Relaxed point defects in Ti5Al2C3 (R-3m)

Each is one defect in a periodic cell, named by the atoms that it adds and removes. Nearby atoms may have rearranged, and its site needn't be the most stable one. Unless it was free, the lattice is the bulk crystal's, which may come from another functional.

Ir in place of one Ti atom (Al18C27IrTi44), relaxed in r2SCAN:
90
Lattice="-3.0635 3.5374 16.1781 -7.6588 -4.4218 16.1781 -1.5318 -0.8844 32.3563" pbc="T T T"
Ti -3.062 -1.768 6.953
Ti -1.526 0.881 6.955
C -1.544 -0.891 8.079
Al -3.1 -1.79 11.523
Al -1.472 0.851 11.483
Ti -4.594 -2.652 13.806
Ti -3.059 -0.001 13.788
C -6.13 -3.539 14.876
C -4.595 -0.881 14.875
C -1.534 -0.886 14.883
C -3.061 1.768 14.872
Ti -3.064 -1.769 16.171
Ti -1.534 0.886 16.173
C -4.595 -2.653 17.47
C -3.064 0 17.468
Ti -6.128 -3.538 18.547
Ti -4.596 -0.885 18.545
Ti -1.533 -0.885 18.546
Ti -3.065 1.769 18.545
Al -7.657 -4.421 20.845
Al -6.124 -1.769 20.847
Al -3.063 -1.769 20.848
Al -4.592 0.883 20.846
Ti -6.133 -3.541 23.132
Ti -7.66 -0.887 23.132
Ti -4.589 -0.888 23.133
Ti -1.539 -0.888 23.133
Ti -3.064 1.775 23.133
C -4.61 -2.662 24.277
C -7.659 -2.638 24.257
C -6.124 -0.002 24.281
C -3.064 0.017 24.276
Ti -6.127 -1.765 25.434
Ti -3.063 -1.769 25.417
Ti -4.599 0.883 25.434
Ir -7.658 -4.421 25.489
Al -6.191 -3.574 27.661
Al -4.582 -0.891 27.683
Al -1.544 -0.892 27.683
Al -7.662 -0.844 27.7
Al -3.063 1.837 27.661
Ti -7.658 -4.421 30.008
Ti -9.185 -1.769 29.965
Ti -6.13 -1.769 29.966
Ti -3.062 -1.768 29.981
Ti -4.594 0.889 29.966
C -4.597 -2.654 31.05
C -7.659 -2.649 31.061
C -6.124 -0.002 31.054
C -3.063 0.003 31.05
Ti -7.659 -0.883 32.349
Ti -4.595 -0.884 32.347
Ti -1.531 -0.884 32.347
Ti -6.125 -3.536 32.351
Ti -3.063 1.766 32.351
C -7.659 -4.422 33.65
C -9.191 -1.768 33.646
C -6.127 -1.768 33.647
C -3.063 -1.769 33.646
C -4.595 0.884 33.646
Ti -7.66 -2.653 34.725
Ti -4.596 -2.653 34.724
Ti -6.128 -0.001 34.723
Ti -3.065 -0.002 34.723
Al -9.193 -3.539 37.024
Al -6.126 -3.537 37.025
Al -7.658 -0.881 37.025
Al -4.594 -0.881 37.024
Ti -7.661 -2.653 39.31
Ti -6.127 0.007 39.311
C -9.178 -1.776 40.435
C -7.663 -4.424 40.459
C -6.127 -1.765 40.46
C -4.58 0.876 40.454
Ti -9.187 -3.54 41.614
Ti -6.128 -3.538 41.594
Ti -7.655 -0.887 41.612
Ti -4.599 -0.887 41.612
Al -7.625 -2.676 43.879
Al -6.127 0.015 43.861
Ti -9.188 -3.533 46.144
Ti -7.661 -0.886 46.144
C -9.187 -1.77 47.239
Ti -7.658 -2.654 48.527
Ti -6.127 0 48.525
C -9.19 -3.538 49.825
C -7.658 -0.884 49.825
Ti -9.191 -1.77 50.903
Al -10.725 -2.655 53.202
Ti -10.723 -2.649 57.792

Ir in place of one Al atom (Al17C27IrTi45), relaxed in r2SCAN:
90
Lattice="-3.0635 3.5374 16.1781 -7.6588 -4.4218 16.1781 -1.5318 -0.8844 32.3563" pbc="T T T"
Ti -1.497 0.866 6.927
Ti -3.066 -1.77 6.955
C -1.529 -0.883 8.098
Al -3.059 -1.766 11.512
Al -1.537 0.887 11.514
Ti -4.596 -2.653 13.81
Ti -3.065 -0.001 13.811
C -6.127 -3.537 14.884
C -4.595 -0.886 14.888
C -1.534 -0.886 14.888
C -3.065 1.767 14.886
Ti -6.125 -1.773 16.183
Ti -3.065 -1.77 16.198
Ti -4.592 0.882 16.183
Ti -1.537 0.882 16.183
C -4.598 -2.655 17.49
C -3.065 0 17.49
Ti -6.159 -3.556 18.566
Ti -4.603 -0.882 18.569
Ti -1.527 -0.881 18.569
Ti -3.065 1.801 18.567
Ir -7.659 -4.422 20.821
Al -6.22 -1.849 20.843
Al -3.057 -1.765 20.843
Al -4.574 1.007 20.844
Ti -6.159 -3.556 23.106
Ti -7.657 -0.878 23.132
Ti -4.603 -0.877 23.095
Ti -1.52 -0.877 23.095
Ti -3.062 1.808 23.105
C -4.596 -2.654 24.243
C -3.062 0.004 24.244
C -7.658 -2.653 24.275
C -6.123 -0.001 24.267
Ti -7.657 -4.421 25.431
Ti -6.12 -1.769 25.408
Ti -3.062 -1.768 25.386
Ti -4.588 0.882 25.409
Al -6.122 -3.535 27.693
Al -7.657 -0.886 27.689
Al -4.588 -0.887 27.687
Al -1.539 -0.888 27.687
Al -3.064 1.763 27.693
Ti -7.662 -4.424 29.987
Ti -9.192 -1.77 29.986
Ti -6.128 -1.768 29.988
Ti -3.065 -1.769 29.987
Ti -4.597 0.884 29.989
C -7.661 -2.654 31.063
C -4.596 -2.653 31.063
C -6.128 0.001 31.066
C -3.066 0 31.064
Ti -6.129 -3.538 32.353
Ti -7.661 -0.88 32.361
Ti -4.596 -0.88 32.361
Ti -1.534 -0.886 32.351
Ti -3.069 1.765 32.362
C -9.191 -1.77 33.643
C -3.065 -1.77 33.643
C -7.662 -4.423 33.653
C -6.129 -1.767 33.654
C -4.596 0.883 33.668
Ti -7.659 -2.655 34.717
Ti -4.598 -2.655 34.717
Ti -6.129 -0.008 34.748
Ti -3.036 -0.017 34.745
Al -6.125 -3.536 37.024
Al -9.211 -3.421 37.022
Al -7.775 -0.925 37.021
Al -4.478 -0.927 37.023
Ti -7.653 -2.655 39.31
Ti -6.125 -0.011 39.273
C -7.659 -4.422 40.445
C -6.126 -1.765 40.445
C -4.591 0.884 40.422
C -9.19 -1.768 40.454
Ti -9.193 -3.541 41.587
Ti -6.125 -3.536 41.598
Ti -7.656 -0.878 41.586
Ti -4.594 -0.877 41.587
Al -7.659 -2.651 43.867
Al -6.126 0.008 43.865
Ti -9.192 -3.538 46.164
Ti -7.659 -0.885 46.167
C -9.192 -1.771 47.241
C -9.192 -3.537 49.822
C -7.658 -0.886 49.832
Ti -9.192 -1.768 50.895
Al -10.632 -2.729 53.2
Ti -10.726 -2.654 57.765

Ir in place of one C atom (Al18C26IrTi45), relaxed in r2SCAN:
90
Lattice="-3.0635 3.5374 16.1781 -7.6588 -4.4218 16.1781 -1.5318 -0.8844 32.3563" pbc="T T T"
Ti -3.011 -1.738 6.995
Ti -1.527 0.832 6.995
C -1.528 -0.882 8.169
Al -3.08 -1.778 11.485
Al -1.524 0.9 11.49
Ti -4.594 -2.652 13.771
Ti -3.068 -0.013 13.754
C -6.124 -3.536 14.847
C -4.593 -0.886 14.845
C -3.056 1.766 14.835
C -1.523 -0.88 14.854
Ti -3.055 -1.764 16.141
Ti -1.587 0.917 16.086
C -4.594 -2.652 17.44
C -3.041 0.012 17.424
Ti -6.129 -3.539 18.514
Ti -4.593 -0.879 18.515
Ti -3.092 1.786 18.472
Ti -1.596 -0.921 18.57
Al -7.669 -4.428 20.797
Al -6.054 -1.807 20.802
Al -3.129 -1.807 20.801
Al -4.593 0.903 20.795
Ti -6.137 -3.543 23.079
Ti -7.662 -0.878 23.057
Ti -4.591 -0.865 23.08
Ti -1.52 -0.878 23.058
Ti -3.107 1.799 23.174
C -4.591 -2.651 24.217
C -7.651 -2.646 24.248
C -6.124 -0.003 24.248
C -3.058 -0.003 24.248
Ti -7.632 -4.406 25.425
Ti -6.122 -1.767 25.372
Ti -3.059 -1.766 25.371
Ti -4.591 0.861 25.427
Al -6.115 -3.53 27.666
Al -7.656 -0.877 27.652
Al -4.594 -0.897 27.665
Al -1.528 -0.883 27.654
Al -3.046 1.768 27.668
Ti -9.18 -1.753 29.936
Ti -6.134 -1.755 29.936
Ti -3.061 -1.767 29.942
Ti -4.608 0.886 29.932
Ti -7.656 -4.42 29.954
C -7.657 -2.659 31.034
C -4.6 -2.656 31.015
C -6.128 0.002 31.023
C -3.062 0.008 31.014
Ti -6.069 -3.504 32.266
Ti -7.657 -0.891 32.321
Ti -4.601 -0.879 32.301
Ti -3.063 1.704 32.264
C -9.188 -1.791 33.603
C -6.126 -1.79 33.603
C -3.062 -1.768 33.557
C -4.574 0.897 33.602
Ti -3.063 -0.033 34.65
Ti -4.566 -2.636 34.651
Ti -6.121 -0.001 34.693
Ti -7.658 -2.575 34.751
Ir -7.657 -4.421 36.506
Al -4.578 -0.891 36.974
Al -7.655 -0.802 36.98
Al -9.61 -3.293 37.106
Al -5.704 -3.292 37.109
Ti -7.655 -2.659 39.235
Ti -6.108 -0.006 39.258
C -7.655 -4.42 40.39
C -9.181 -1.765 40.426
C -6.128 -1.765 40.426
C -4.595 0.891 40.426
Ti -7.655 -0.881 41.55
Ti -9.178 -3.539 41.554
Ti -6.131 -3.54 41.551
Ti -4.613 -0.869 41.605
Al -7.651 -2.654 43.83
Al -6.137 0.007 43.843
Ti -9.172 -3.536 46.114
Ti -7.65 -0.897 46.114
C -9.194 -1.764 47.212
Ti -9.182 -5.301 48.479
Ti -7.663 -2.648 48.499
Ti -6.125 -0.008 48.479
C -9.209 -3.524 49.781
C -7.677 -0.873 49.781
Ti -9.122 -1.807 50.93
Al -10.719 -3.139 53.284
Ti -10.717 -2.642 57.732
